Relaxed crystal structures

Tl2Pb2Se3 (C2/m), relaxed in r2SCAN+rVV10:
{"group": "C2/m", "cell": {"a": 14.459, "b": 4.318, "c": 6.818, "beta": 93.45}, "sites": [["Tl", "4i", 0.109, 0, 0.4049], ["Pb", "4i", 0.3685, 0, 0.1351], ["Se", "2a", 0, 0, 0], ["Se", "4i", 0.2746, 0, 0.7646]]}

Pb5Bi2Se8 (P-3m1), relaxed in r2SCAN+rVV10:
{"group": "P-3m1", "cell": {"a": 4.269, "c": 27.502}, "sites": [["Pb", "1a", 0, 0, 0], ["Pb", "2d", "1/3", "2/3", 0.1314], ["Pb", "2d", "1/3", "2/3", 0.7368], ["Bi", "2c", 0, 0, 0.3972], ["Se", "2c", 0, 0, 0.197], ["Se", "2d", "1/3", "2/3", 0.3284], ["Se", "2d", "1/3", "2/3", 0.5492], ["Se", "2d", "1/3", "2/3", 0.9344]]}

Cs2Pb2Se3 (C2/c), relaxed in r2SCAN+rVV10:
{"group": "C2/c", "cell": {"a": 13.616, "b": 9.773, "c": 7.951, "beta": 105.76}, "sites": [["Cs", "8f", 0.0946, 0.1967, 0.0418], ["Pb", "8f", 0.1723, 0.4242, 0.545], ["Se", "4e", 0, 0.483, 0.25], ["Se", "8f", 0.1735, 0.1513, 0.6449]]}

Cs2Pb2Se3 (I213), relaxed in r2SCAN+rVV10:
{"group": "I2_13", "cell": {"a": 10.835}, "sites": [["Cs", "8a", 0.2167, 0.2167, 0.2167], ["Pb", "8a", 0.9998, 0.9998, 0.9998], ["Se", "12b", 0.9453, 0, 0.25]]}
